Relaxed surfaces of Sn7Nb12C12Ta12 (P-6m2)

Miller indices refer to the conventional cell with roughly a = 3.2 Å, c = 74.9 Å. A slab's termination, or an adsorbate's site, needn't be the most stable one. Unless it was free, the lattice is the bulk crystal's, which may come from another functional.

A (0001) slab (12 C, 12 Nb, 7 Sn and 12 Ta atoms), relaxed in r2SCAN:
43
Lattice="3.1659 0 0 -1.583 2.7418 0 0 0 86.8585" pbc="T T F"
Sn 1.583 0.914 7.219
Nb 0 1.828 9.734
C 0 0 10.967
Ta 1.583 0.914 12.176
Ta 0 1.828 14.631
C 0 0 15.816
Nb 1.583 0.914 17.061
Sn 0 1.828 19.414
Nb 1.583 0.914 21.768
C 0 0 23.01
Ta 0 1.828 24.197
Ta 1.583 0.914 26.641
C 0 0 27.828
Nb 0 1.828 29.071
Sn 1.583 0.914 31.423
Nb 0 1.828 33.775
C 0 0 35.018
Ta 1.583 0.914 36.204
Ta 0 1.828 38.648
C 0 0 39.835
Nb 1.583 0.914 41.078
Sn 0 1.828 43.429
Nb 1.583 0.914 45.781
C 0 0 47.024
Ta 0 1.828 48.211
Ta 1.583 0.914 50.654
C 0 0 51.841
Nb 0 1.828 53.084
Sn 1.583 0.914 55.436
Nb 0 1.828 57.788
C 0 0 59.031
Ta 1.583 0.914 60.218
Ta 0 1.828 62.662
C 0 0 63.848
Nb 1.583 0.914 65.091
Sn 0 1.828 67.445
Nb 1.583 0.914 69.798
C 0 0 71.042
Ta 0 1.828 72.228
Ta 1.583 0.914 74.683
C 0 0 75.891
Nb 0 1.828 77.125
Sn 1.583 0.914 79.64
